Relaxed structures: InAs0.6875P0.3125/InAs0.5P0.5 on InAs0.5P0.5(001)

Each layer is strained to the substrate's lattice, and an alloy is one quasirandom cell.

Bulk InAs0.6875P0.3125, strained in its (001) plane (11 As, 16 In and 5 P atoms), relaxed in r2SCAN+rVV10:
32
Lattice="8.4655 0 0 0 8.4655 0 0 0 12.1326" pbc="T T T"
In 4.236 4.234 0.683
In 8.464 4.275 0.72
In 8.418 8.423 0.748
In 4.28 8.463 0.711
As 2.126 4.239 2.238
As 6.34 4.238 2.242
As 2.125 8.459 2.235
P 6.34 8.458 2.235
In 6.349 2.072 3.731
In 6.343 6.392 3.74
In 2.116 2.12 3.779
In 2.122 6.345 3.789
As 4.249 2.121 5.307
As 8.449 2.12 5.308
As 4.249 6.345 5.308
As 8.449 6.345 5.309
In 8.463 0.001 6.846
In 4.235 8.46 6.837
In 4.281 4.239 6.867
In 8.416 4.233 6.876
As 2.122 4.242 8.375
P 6.342 4.243 8.38
As 2.123 8.456 8.379
As 6.343 8.457 8.382
In 2.16 2.113 9.906
In 6.308 2.159 9.859
In 6.347 6.308 9.896
In 2.118 6.353 9.942
P 4.25 2.113 11.378
As 8.451 2.113 11.374
P 4.248 6.352 11.374
P 8.45 6.353 11.371

A superlattice of the two layers (32 As, 48 In and 16 P atoms), relaxed in r2SCAN:
96
Lattice="8.4655 0 0 0 8.4655 0 0 0 36.144" pbc="T T T"
In 4.236 4.266 0.723
In 8.463 4.239 0.754
In 4.261 8.433 0.758
In 8.436 8.458 0.788
As 2.125 4.237 2.272
As 6.341 4.236 2.273
As 2.123 8.461 2.29
P 6.341 8.46 2.254
In 2.122 2.125 3.814
In 6.342 2.068 3.753
In 2.113 6.34 3.821
In 6.352 6.395 3.76
As 4.252 2.121 5.334
As 8.445 2.121 5.323
As 4.253 6.344 5.319
As 8.446 6.344 5.335
In 4.236 8.456 6.847
In 8.463 0.002 6.858
In 4.284 4.242 6.878
In 8.414 4.23 6.889
As 2.123 4.242 8.378
P 6.342 4.242 8.385
As 2.123 8.455 8.382
As 6.343 8.456 8.386
In 2.162 2.112 9.902
In 6.309 2.158 9.854
In 6.347 6.308 9.891
In 2.118 6.352 9.939
P 4.253 2.113 11.363
As 8.451 2.113 11.361
P 4.25 6.351 11.363
P 8.448 6.352 11.357
In 4.236 4.232 12.794
In 8.464 4.277 12.831
In 4.287 8.464 12.82
In 8.411 8.422 12.856
As 2.127 4.237 14.341
As 6.34 4.236 14.347
As 2.125 8.461 14.318
P 6.34 8.459 14.353
In 6.359 2.078 15.839
In 6.336 6.384 15.843
In 2.106 2.108 15.863
In 2.128 6.357 15.868
As 4.236 2.117 17.381
As 8.461 2.116 17.409
As 4.237 6.349 17.405
As 8.461 6.348 17.382
In 4.229 0.007 18.921
In 0.031 4.247 18.949
In 4.203 4.226 18.937
In 0.002 8.451 18.934
P 2.123 4.242 20.422
As 6.343 4.241 20.454
As 2.122 8.459 20.465
As 6.342 8.457 20.464
In 2.117 2.175 21.92
In 6.349 2.119 21.979
In 2.154 6.293 21.952
In 6.306 6.346 22.011
As 0.019 2.135 23.487
As 4.214 2.133 23.486
As 0.016 6.331 23.476
P 4.211 6.33 23.467
In 4.182 8.414 24.94
In 0.001 4.237 25.043
In 4.229 4.283 24.991
In 0.051 8.462 24.992
P 2.132 4.249 26.455
P 6.332 4.251 26.452
P 2.134 8.45 26.459
As 6.333 8.451 26.453
In 2.162 2.12 27.869
In 6.301 2.167 27.918
In 2.12 6.346 27.916
In 6.347 6.302 27.964
As 0.016 2.135 29.383
P 4.214 2.136 29.381
P 0.017 6.329 29.375
P 4.216 6.332 29.381
In 4.23 0 30.787
In 4.179 4.235 30.848
In 0.002 8.414 30.836
In 0.056 4.283 30.898
As 6.334 4.25 32.348
As 6.332 8.447 32.343
As 2.134 8.45 32.349
P 2.135 4.253 32.384
In 2.115 2.147 33.83
In 6.353 2.116 33.854
In 2.176 6.324 33.885
In 6.291 6.349 33.908
As 0.005 2.11 35.382
As 4.229 2.109 35.378
As 0.004 6.357 35.37
P 4.23 6.355 35.405
